Relaxed structures: amorphous B0.8Sr0.2O1.4 on 4H-SiC

The learned potential PET-MAD made the insulator by melting and quenching. DFT then relaxed each cell, the stacks only partly.

A periodic stack with two interfaces, and hydrogen caps where the channel is cut (B40C120H24O82Si120Sr10), relaxed in r2SCAN:
396
Lattice="9.2284 5.328 0 -9.2284 5.328 0 0 0 51.9793" pbc="T T T"
Si 4.577 2.655 0.025
Si 6.178 5.302 -0.002
Si -9.19 5.331 0.102
Si -1.515 7.996 0.077
Si 1.556 7.966 0.074
C 1.496 4.484 0.527
C 0.018 1.819 0.572
C -4.655 4.429 0.557
C -1.567 4.447 0.586
C 4.589 4.456 0.562
C -6.167 7.079 0.643
C -3.094 7.108 0.604
C -1.522 9.772 0.645
C 0.005 7.112 0.691
C 3.117 7.126 0.657
C 6.169 7.067 0.667
C 1.538 9.736 0.689
Si 0.005 1.791 2.496
Si -4.627 4.436 2.487
Si -1.541 4.442 2.494
Si 1.524 4.45 2.476
Si 4.607 4.449 2.492
Si -6.156 7.093 2.517
Si -3.082 7.101 2.51
Si 0.003 7.101 2.541
Si 3.09 7.108 2.523
Si 6.154 7.094 2.524
Si -1.534 9.769 2.53
Si 1.543 9.758 2.544
C -1.538 0.888 3.142
C 1.538 0.888 3.142
C -6.152 3.552 3.142
C -3.076 3.552 3.142
C 0 3.552 3.142
C 3.076 3.552 3.142
C 6.152 3.552 3.142
C -4.614 6.216 3.142
C -1.538 6.216 3.142
C 1.538 6.216 3.142
C 4.614 6.216 3.142
C 0 8.88 3.142
Si -1.538 0.888 5.036
Si 1.538 0.888 5.036
Si -6.152 3.552 5.036
Si -3.076 3.552 5.036
Si 0 3.552 5.036
Si 3.076 3.552 5.036
Si 6.152 3.552 5.036
Si -4.614 6.216 5.036
Si -1.538 6.216 5.036
Si 1.538 6.216 5.036
Si 4.614 6.216 5.036
Si 0 8.88 5.036
C -3.076 1.776 5.666
C 0 1.776 5.666
C 3.076 1.776 5.666
C -7.69 4.44 5.666
C -4.614 4.44 5.666
C -1.538 4.44 5.666
C 1.538 4.44 5.666
C 4.614 4.44 5.666
C 7.69 4.44 5.666
C -3.076 7.104 5.666
C 0 7.104 5.666
C 3.076 7.104 5.666
Si -3.076 1.776 7.554
Si 0 1.776 7.554
Si 3.076 1.776 7.554
Si -7.69 4.44 7.554
Si -4.614 4.44 7.554
Si -1.538 4.44 7.554
Si 1.538 4.44 7.554
Si 4.614 4.44 7.554
Si 7.69 4.44 7.554
Si -3.076 7.104 7.554
Si 0 7.104 7.554
Si 3.076 7.104 7.554
C 0 0 8.178
C -4.614 2.664 8.178
C -1.538 2.664 8.178
C 1.538 2.664 8.178
C 4.614 2.664 8.178
C -6.152 5.328 8.178
C -3.076 5.328 8.178
C 0 5.328 8.178
C 3.076 5.328 8.178
C 6.152 5.328 8.178
C -1.538 7.992 8.178
C 1.538 7.992 8.178
Si 0 0 10.071
Si -4.614 2.664 10.071
Si -1.538 2.664 10.071
Si 1.538 2.664 10.071
Si 4.614 2.664 10.071
Si -6.152 5.328 10.071
Si -3.076 5.328 10.071
Si 0 5.328 10.071
Si 3.076 5.328 10.071
Si 6.152 5.328 10.071
Si -1.538 7.992 10.071
Si 1.538 7.992 10.071
C -3.076 1.776 10.702
C 0 1.776 10.702
C 3.076 1.776 10.702
C -7.69 4.44 10.702
C -4.614 4.44 10.702
C -1.538 4.44 10.702
C 1.538 4.44 10.702
C 4.614 4.44 10.702
C 7.69 4.44 10.702
C -3.076 7.104 10.702
C 0 7.104 10.702
C 3.076 7.104 10.702
H -3.076 1.776 11.772
H 0 1.776 11.772
H 3.076 1.776 11.772
H -7.69 4.44 11.772
H -4.614 4.44 11.772
H -1.538 4.44 11.772
H 1.538 4.44 11.772
H 4.614 4.44 11.772
H 7.69 4.44 11.772
H -3.076 7.104 11.772
H 0 7.104 11.772
H 3.076 7.104 11.772
H -3.076 1.776 15.632
H 0 1.776 15.632
H 3.076 1.776 15.632
H -7.69 4.44 15.632
H -4.614 4.44 15.632
H -1.538 4.44 15.632
H 1.538 4.44 15.632
H 4.614 4.44 15.632
H 7.69 4.44 15.632
H -3.076 7.104 15.632
H 0 7.104 15.632
H 3.076 7.104 15.632
C -3.076 1.776 16.702
C 0 1.776 16.702
C 3.076 1.776 16.702
C -7.69 4.44 16.702
C -4.614 4.44 16.702
C -1.538 4.44 16.702
C 1.538 4.44 16.702
C 4.614 4.44 16.702
C 7.69 4.44 16.702
C -3.076 7.104 16.702
C 0 7.104 16.702
C 3.076 7.104 16.702
Si 0 0 17.333
Si -4.614 2.664 17.333
Si -1.538 2.664 17.333
Si 1.538 2.664 17.333
Si 4.614 2.664 17.333
Si -6.152 5.328 17.333
Si -3.076 5.328 17.333
Si 0 5.328 17.333
Si 3.076 5.328 17.333
Si 6.152 5.328 17.333
Si -1.538 7.992 17.333
Si 1.538 7.992 17.333
C 0 0 19.227
C -4.614 2.664 19.227
C -1.538 2.664 19.227
C 1.538 2.664 19.227
C 4.614 2.664 19.227
C -6.152 5.328 19.227
C -3.076 5.328 19.227
C 0 5.328 19.227
C 3.076 5.328 19.227
C 6.152 5.328 19.227
C -1.538 7.992 19.227
C 1.538 7.992 19.227
Si -3.076 1.776 19.85
Si 0 1.776 19.85
Si 3.076 1.776 19.85
Si -7.69 4.44 19.85
Si -4.614 4.44 19.85
Si -1.538 4.44 19.85
Si 1.538 4.44 19.85
Si 4.614 4.44 19.85
Si 7.69 4.44 19.85
Si -3.076 7.104 19.85
Si 0 7.104 19.85
Si 3.076 7.104 19.85
C -3.076 1.776 21.738
C 0 1.776 21.738
C 3.076 1.776 21.738
C -7.69 4.44 21.738
C -4.614 4.44 21.738
C -1.538 4.44 21.738
C 1.538 4.44 21.738
C 4.614 4.44 21.738
C 7.69 4.44 21.738
C -3.076 7.104 21.738
C 0 7.104 21.738
C 3.076 7.104 21.738
Si -1.538 0.888 22.369
Si 1.538 0.888 22.369
Si -6.152 3.552 22.369
Si -3.076 3.552 22.369
Si 0 3.552 22.369
Si 3.076 3.552 22.369
Si 6.152 3.552 22.369
Si -4.614 6.216 22.369
Si -1.538 6.216 22.369
Si 1.538 6.216 22.369
Si 4.614 6.216 22.369
Si 0 8.88 22.369
C -1.538 0.888 24.262
C 1.538 0.888 24.262
C -6.152 3.552 24.262
C -3.076 3.552 24.262
C 0 3.552 24.262
C 3.076 3.552 24.262
C 6.152 3.552 24.262
C -4.614 6.216 24.262
C -1.538 6.216 24.262
C 1.538 6.216 24.262
C 4.614 6.216 24.262
C 0 8.88 24.262
Si -3.07 1.778 24.911
Si 0.001 1.773 24.915
Si 3.073 1.776 24.896
Si -7.686 4.437 24.868
Si -4.608 4.435 24.916
Si -1.542 4.436 24.903
Si 1.544 4.439 24.852
Si 4.601 4.438 24.899
Si -3.073 7.105 24.903
Si -0.001 7.097 24.869
Si 3.075 7.102 24.915
Si -1.542 9.764 24.874
C 1.549 4.436 26.682
C -0.002 7.083 26.746
C 1.546 9.76 26.735
C -3.052 1.763 26.817
C 3.063 1.768 26.794
C -4.602 4.427 26.802
C -1.535 4.434 26.792
C 4.582 4.432 26.805
C -3.073 7.112 26.809
C 3.076 7.094 26.846
C -1.546 9.755 26.752
C 0.009 1.766 26.872
Si 0.035 5.294 27.329
Si 1.529 7.986 27.344
Si 1.552 2.715 27.411
Si -6.14 5.308 27.376
Si 3.023 5.307 27.448
Si 6.139 5.298 27.363
Si -4.626 7.971 27.397
Si -1.528 7.977 27.372
Si 0.005 10.618 27.366
Si -4.585 2.653 27.5
Si -1.533 2.683 27.452
Si -3.076 5.329 27.493
O 1.57 3.063 29.017
O 6.047 5.115 28.991
O -6.199 5.239 28.993
O 0.29 5.185 28.954
O -4.647 7.928 29.027
O -1.16 8.108 29.045
O 1.227 8.146 29.029
O 0.007 10.21 28.997
O -1.461 2.86 29.116
O 2.712 5.214 29.1
O -3.016 5.43 29.069
O 4.71 7.863 29.083
B 0.017 8.849 29.135
B 1.468 4.448 29.496
B 6.182 5.724 30.165
B -1.708 2.342 30.331
B 4.071 2.499 30.253
B -6.293 5.531 30.313
O 7.322 6.345 30.57
Sr -1.432 5.556 30.663
Sr 3.146 7.786 30.728
O -5.813 6.764 30.804
O 1.195 4.406 30.957
O 5.162 5.738 31.103
O 4.272 3.507 31.177
O -6.811 4.72 31.231
B 4.181 4.838 31.327
O -1.782 3.147 31.47
O 3.09 5.353 32.021
B 1.976 4.376 32.064
B -2.501 2.684 32.586
O -3.859 3.02 32.577
O -2.535 6.117 32.767
Sr -7.056 6.325 33.066
O 1.864 3.7 33.201
B -3.664 6.138 33.316
O 3.224 8.085 33.47
O -1.968 2.004 33.607
B 4.584 7.928 33.624
O -4.79 6.159 33.879
O -7.491 4.391 34.461
B 2.329 8.581 34.476
Sr 3.293 5.18 34.576
O 5.075 7.238 34.682
B -2.686 1.621 34.837
O 6.685 5.543 35.153
O 5.029 3.657 35.493
O 2.145 7.56 35.49
O -2.063 2.371 35.967
O -3.099 4.509 36.033
B 5.958 4.739 36.035
B -3.347 8.149 36.227
B -2.082 3.66 36.383
O -3.394 6.83 36.447
B -3.82 5.55 36.549
O -2.421 9.028 36.745
B 2.006 7.846 36.816
O 5.299 5.546 37.099
O -1.068 4.151 37.184
O 2.934 5.169 37.163
O -4.997 5.276 37.219
O 2.504 8.989 37.376
B -5.424 4.039 37.646
Sr 7.924 5.879 37.638
O 1.376 6.903 37.612
B 1.7 5.591 37.706
B 4.125 5.675 37.718
B 0.048 3.624 37.812
O 0.366 2.363 38.022
O -4.591 3.2 38.316
O 0.897 4.69 38.329
O 3.986 6.312 38.924
B 4.311 7.596 39.292
O 0.187 10.002 39.36
O -2.296 1.747 39.498
Sr 1.899 1.203 39.66
B 0.254 8.844 39.883
B -1.965 2.86 39.978
O -1.609 3.977 40.434
O -5.915 4.854 40.438
O 0.284 7.71 40.409
O 4.192 7.947 40.593
Sr 0.317 5.292 40.878
B -5.245 3.928 41.055
O 1.585 3.023 41.18
O -4.671 4.152 42.35
B 1.286 3.077 42.458
O 0.618 4.191 43.082
B -3.833 3.692 43.213
O 1.344 2.212 43.559
O -3.026 3.316 44.064
B 0.588 3.292 44.219
O 0.085 3.312 45.392
O -6.108 4.107 45.686
Sr -7.28 6.311 45.924
B 3.806 8.448 46.039
O 3.86 2.382 46.131
O 4.565 7.466 46.318
Sr -2.028 2.632 46.417
O -0.404 0.769 46.712
B 4.267 2.627 47.335
O -3.589 8.12 47.724
B -0.229 0.14 47.859
Sr 4.099 5.617 47.955
O -3.732 5.837 48.105
B -2.951 6.977 48.099
O 3.27 2.981 48.325
O 2.246 6.847 48.34
O -8.099 5.351 48.353
O -1.617 6.767 48.434
O -3.089 3.653 48.615
O 7.961 4.919 48.614
O 6.364 6.686 48.618
B -3.36 4.903 49.042
B 6.947 5.57 49.211
B -3.026 2.54 49.562
B 2.217 6.818 49.639
B 3.189 2.769 49.682
B -7.837 5.297 49.708
B -1.101 6.782 49.711
O -4.283 2.489 50.331
O 1.945 2.748 50.294
O 6.301 5.131 50.346
O -6.563 5.301 50.281
O -3.223 5.325 50.336
O -0.367 5.732 50.278
O 2.899 5.692 50.307
O -1.8 2.588 50.355
O 4.371 2.648 50.367
O 1.639 7.815 50.429
O -1.439 7.891 50.435
O -8.952 5.359 50.485
Si 1.592 2.696 51.933
Si -6.231 5.305 51.94
Si -0.085 5.408 51.91
Si 3.043 5.408 51.94
Si 4.676 7.954 51.947
Si -1.576 2.653 51.964
Si -3.123 5.319 51.963

A periodic stack with two interfaces, and hydrogen caps where the channel is cut (B40C120H24O82Si120Sr10), relaxed in r2SCAN:
396
Lattice="9.2284 5.328 0 -9.2284 5.328 0 0 0 49.2182" pbc="T T T"
Si -1.537 2.606 0.008
Si -4.614 2.707 0.013
Si -9.171 5.299 0.035
Si -6.099 5.295 0.019
Si 3.042 5.29 0.016
Si 6.17 5.382 0.016
Si -4.569 7.999 0.004
Si 1.504 8.02 -0.003
C -1.526 4.421 0.519
C -0.028 7.086 0.549
C 3.06 7.103 0.55
C 0.026 1.754 0.613
C 4.633 4.458 0.599
C -6.136 7.108 0.555
C -3.078 7.067 0.643
C -1.527 9.761 0.591
C -3.092 1.795 0.667
C -7.657 4.437 0.669
C -4.609 4.43 0.731
C 1.535 4.428 0.713
Si -3.082 1.782 2.527
Si 0.008 1.772 2.508
Si -7.68 4.439 2.53
Si -1.535 4.436 2.472
Si 1.534 4.437 2.541
Si 4.618 4.445 2.503
Si -6.148 7.105 2.487
Si -3.076 7.093 2.515
Si -0.009 7.096 2.483
Si 3.072 7.106 2.486
Si -1.536 9.764 2.502
Si -4.612 4.438 2.551
C -1.538 0.888 3.142
C 1.538 0.888 3.142
C -6.152 3.552 3.142
C -3.076 3.552 3.142
C 0 3.552 3.142
C 3.076 3.552 3.142
C 6.152 3.552 3.142
C -4.614 6.216 3.142
C -1.538 6.216 3.142
C 1.538 6.216 3.142
C 4.614 6.216 3.142
C 0 8.88 3.142
Si -1.538 0.888 5.036
Si 1.538 0.888 5.036
Si -6.152 3.552 5.036
Si -3.076 3.552 5.036
Si 0 3.552 5.036
Si 3.076 3.552 5.036
Si 6.152 3.552 5.036
Si -4.614 6.216 5.036
Si -1.538 6.216 5.036
Si 1.538 6.216 5.036
Si 4.614 6.216 5.036
Si 0 8.88 5.036
C -3.076 1.776 5.666
C 0 1.776 5.666
C 3.076 1.776 5.666
C -7.69 4.44 5.666
C -4.614 4.44 5.666
C -1.538 4.44 5.666
C 1.538 4.44 5.666
C 4.614 4.44 5.666
C 7.69 4.44 5.666
C -3.076 7.104 5.666
C 0 7.104 5.666
C 3.076 7.104 5.666
Si -3.076 1.776 7.554
Si 0 1.776 7.554
Si 3.076 1.776 7.554
Si -7.69 4.44 7.554
Si -4.614 4.44 7.554
Si -1.538 4.44 7.554
Si 1.538 4.44 7.554
Si 4.614 4.44 7.554
Si 7.69 4.44 7.554
Si -3.076 7.104 7.554
Si 0 7.104 7.554
Si 3.076 7.104 7.554
C 0 0 8.178
C -4.614 2.664 8.178
C -1.538 2.664 8.178
C 1.538 2.664 8.178
C 4.614 2.664 8.178
C -6.152 5.328 8.178
C -3.076 5.328 8.178
C 0 5.328 8.178
C 3.076 5.328 8.178
C 6.152 5.328 8.178
C -1.538 7.992 8.178
C 1.538 7.992 8.178
Si 0 0 10.071
Si -4.614 2.664 10.071
Si -1.538 2.664 10.071
Si 1.538 2.664 10.071
Si 4.614 2.664 10.071
Si -6.152 5.328 10.071
Si -3.076 5.328 10.071
Si 0 5.328 10.071
Si 3.076 5.328 10.071
Si 6.152 5.328 10.071
Si -1.538 7.992 10.071
Si 1.538 7.992 10.071
C -3.076 1.776 10.702
C 0 1.776 10.702
C 3.076 1.776 10.702
C -7.69 4.44 10.702
C -4.614 4.44 10.702
C -1.538 4.44 10.702
C 1.538 4.44 10.702
C 4.614 4.44 10.702
C 7.69 4.44 10.702
C -3.076 7.104 10.702
C 0 7.104 10.702
C 3.076 7.104 10.702
H -3.076 1.776 11.772
H 0 1.776 11.772
H 3.076 1.776 11.772
H -7.69 4.44 11.772
H -4.614 4.44 11.772
H -1.538 4.44 11.772
H 1.538 4.44 11.772
H 4.614 4.44 11.772
H 7.69 4.44 11.772
H -3.076 7.104 11.772
H 0 7.104 11.772
H 3.076 7.104 11.772
H -3.076 1.776 15.632
H 0 1.776 15.632
H 3.076 1.776 15.632
H -7.69 4.44 15.632
H -4.614 4.44 15.632
H -1.538 4.44 15.632
H 1.538 4.44 15.632
H 4.614 4.44 15.632
H 7.69 4.44 15.632
H -3.076 7.104 15.632
H 0 7.104 15.632
H 3.076 7.104 15.632
C -3.076 1.776 16.702
C 0 1.776 16.702
C 3.076 1.776 16.702
C -7.69 4.44 16.702
C -4.614 4.44 16.702
C -1.538 4.44 16.702
C 1.538 4.44 16.702
C 4.614 4.44 16.702
C 7.69 4.44 16.702
C -3.076 7.104 16.702
C 0 7.104 16.702
C 3.076 7.104 16.702
Si 0 0 17.333
Si -4.614 2.664 17.333
Si -1.538 2.664 17.333
Si 1.538 2.664 17.333
Si 4.614 2.664 17.333
Si -6.152 5.328 17.333
Si -3.076 5.328 17.333
Si 0 5.328 17.333
Si 3.076 5.328 17.333
Si 6.152 5.328 17.333
Si -1.538 7.992 17.333
Si 1.538 7.992 17.333
C 0 0 19.227
C -4.614 2.664 19.227
C -1.538 2.664 19.227
C 1.538 2.664 19.227
C 4.614 2.664 19.227
C -6.152 5.328 19.227
C -3.076 5.328 19.227
C 0 5.328 19.227
C 3.076 5.328 19.227
C 6.152 5.328 19.227
C -1.538 7.992 19.227
C 1.538 7.992 19.227
Si -3.076 1.776 19.85
Si 0 1.776 19.85
Si 3.076 1.776 19.85
Si -7.69 4.44 19.85
Si -4.614 4.44 19.85
Si -1.538 4.44 19.85
Si 1.538 4.44 19.85
Si 4.614 4.44 19.85
Si 7.69 4.44 19.85
Si -3.076 7.104 19.85
Si 0 7.104 19.85
Si 3.076 7.104 19.85
C -3.076 1.776 21.738
C 0 1.776 21.738
C 3.076 1.776 21.738
C -7.69 4.44 21.738
C -4.614 4.44 21.738
C -1.538 4.44 21.738
C 1.538 4.44 21.738
C 4.614 4.44 21.738
C 7.69 4.44 21.738
C -3.076 7.104 21.738
C 0 7.104 21.738
C 3.076 7.104 21.738
Si -1.538 0.888 22.369
Si 1.538 0.888 22.369
Si -6.152 3.552 22.369
Si -3.076 3.552 22.369
Si 0 3.552 22.369
Si 3.076 3.552 22.369
Si 6.152 3.552 22.369
Si -4.614 6.216 22.369
Si -1.538 6.216 22.369
Si 1.538 6.216 22.369
Si 4.614 6.216 22.369
Si 0 8.88 22.369
C -1.538 0.888 24.262
C 1.538 0.888 24.262
C -6.152 3.552 24.262
C -3.076 3.552 24.262
C 0 3.552 24.262
C 3.076 3.552 24.262
C 6.152 3.552 24.262
C -4.614 6.216 24.262
C -1.538 6.216 24.262
C 1.538 6.216 24.262
C 4.614 6.216 24.262
C 0 8.88 24.262
Si 1.537 4.434 24.846
Si -3.081 1.782 24.889
Si -0.004 1.78 24.902
Si -4.615 4.439 24.893
Si -1.536 4.446 24.876
Si 4.615 4.446 24.897
Si -6.147 7.103 24.863
Si -3.077 7.101 24.939
Si 0.003 7.112 24.91
Si 3.07 7.1 24.867
Si -1.535 9.758 24.883
Si 1.53 9.766 24.913
C 1.532 4.41 26.692
C -6.147 7.105 26.724
C 3.056 7.089 26.727
C -1.542 9.75 26.739
C -3.094 1.8 26.788
C -0.016 1.793 26.843
C -4.625 4.433 26.785
C -1.526 4.466 26.752
C 4.612 4.467 26.836
C 0.013 7.115 26.808
C -7.71 4.451 26.852
C -3.089 7.098 26.912
Si 1.563 2.658 27.344
Si 0.03 5.328 27.328
Si 3.01 5.33 27.337
Si -1.569 2.717 27.397
Si 4.576 2.678 27.411
Si -3.071 5.282 27.435
Si 6.201 5.346 27.351
Si 9.167 5.327 27.416
Si -6.147 5.351 27.376
Si 1.567 7.976 27.445
Si 4.551 7.975 27.395
Si -1.511 7.998 27.55
O 1.809 2.692 29.003
O -1.74 2.886 29.038
O 0.257 5.268 28.956
O 2.706 5.266 28.985
O 6.442 5.401 28.996
O -6.108 5.577 28.988
O 4.342 7.928 29.012
O 4.26 2.845 29.068
O -2.996 4.956 29.061
O 8.909 5.38 29.064
O 1.819 7.886 29.081
O -1.394 8.098 29.127
B 3.01 2.887 29.604
B 1.446 5.416 29.613
B -2.516 3.829 29.685
B 7.668 5.344 29.713
B 3.147 7.98 29.862
B -6.286 5.147 30.261
O -6.211 3.862 30.639
O 3.294 6.957 30.866
O 2.986 3.285 30.976
O -2.77 3.631 31.007
Sr 4.965 5.197 30.978
O 7.588 5.263 31.041
O 1.361 5.596 30.956
Sr 0.027 8.581 31.064
O -6.589 6.016 31.275
B 1.92 3.073 31.718
B 2.314 6.366 31.69
B -3.268 3.346 32.22
O 0.938 2.875 32.424
B -6.88 5.313 32.499
O -3.269 2.001 32.619
O 1.561 7.255 32.702
O -8.114 4.931 32.772
O 3.075 5.682 32.831
O 5.415 3.646 33.049
O -3.923 6.612 33.023
Sr -0.661 1.111 33.081
O -3.607 4.304 33.105
B -4.479 5.354 33.135
O -5.794 5.096 33.318
B -4.451 7.802 33.414
B 6.546 4.285 33.587
B 2.421 6.625 33.597
O -1.453 9.158 33.561
B 5.608 6.764 33.862
O 3.62 2.481 34.136
O 6.279 5.582 34.083
O 4.89 7.421 34.768
B -0.887 4.375 34.891
O -0.473 5.555 34.877
O 2.508 6.957 34.904
O -1.354 3.191 34.975
Sr 0.098 8.001 34.997
B 3.291 3.207 35.257
O 4.007 4.331 35.567
B 3.696 7.308 35.676
O 2.3 2.747 36.065
O -5.603 3.284 36.314
O 1.306 9.388 36.494
B 3.646 5.064 36.696
O -1.624 9.11 36.712
O 3.993 6.376 36.761
Sr -3.068 2.851 36.893
B -6.661 3.983 36.869
B 6.996 4.978 37.28
O 7.469 6.185 37.349
O -3.056 7.235 37.257
B -2.772 8.53 37.292
B 2.154 3.288 37.369
O 2.828 4.491 37.628
O 5.848 4.336 37.825
O -3.969 5.153 37.766
O -6.317 4.714 38.045
B -4.005 6.549 38.044
Sr 0.599 0.473 38.29
O 1.438 2.68 38.285
B -5.035 4.641 38.515
O -4.83 7.03 38.926
O -4.68 3.8 39.528
Sr 2.708 2.62 40.465
O 0.774 0.978 40.629
B -5.191 3.746 40.815
O -2.293 2.043 40.98
O -6.127 4.595 41.224
O -4.639 2.766 41.623
B -3.443 2.219 41.77
B 0.603 0.73 41.914
O 1.499 4.039 42.041
B -1.798 1.516 42.2
O -5.593 6.564 42.439
B -6.31 5.234 42.53
O -0.629 1.052 42.614
B 0.765 4.842 42.682
O -7.725 5.555 42.813
O 6.246 6.98 42.974
O 0.003 5.612 43.318
O -5.744 4.44 43.599
B -5.219 7.11 43.626
O 4.602 3.001 43.671
B -5.325 5.051 44.734
O -5.434 6.439 44.823
O 2.73 6.354 44.799
B 4.941 3.556 44.901
B 2.886 5.108 45.227
Sr 4.916 7.227 45.218
Sr 0.463 1.096 45.267
O 4.22 4.619 45.322
Sr 0.437 6.798 45.451
O -1.941 1.143 45.616
O -3.179 8.41 45.567
O 0.704 9.346 45.581
O -4.708 4.319 45.689
O 1.792 4.344 45.659
B 7.124 6.532 46.929
B -3.114 8.177 46.921
B 0.771 9.358 46.897
B 1.64 4.344 47.106
B -4.65 4.456 47.145
O 0.38 5.159 47.525
O -1.864 7.992 47.521
O -1.546 2.281 47.619
O -4.575 2.992 47.608
O 1.499 2.959 47.59
O -5.89 5.089 47.628
O 2.805 5.081 47.644
O -3.445 5.168 47.597
O 6.302 5.597 47.596
O -4.295 8.094 47.601
O 1.262 8.234 47.583
O 0.26 10.486 47.599
Si 1.543 2.695 49.213
Si -3.126 5.284 49.199
Si 0.058 5.284 49.15
Si -1.597 7.972 49.191
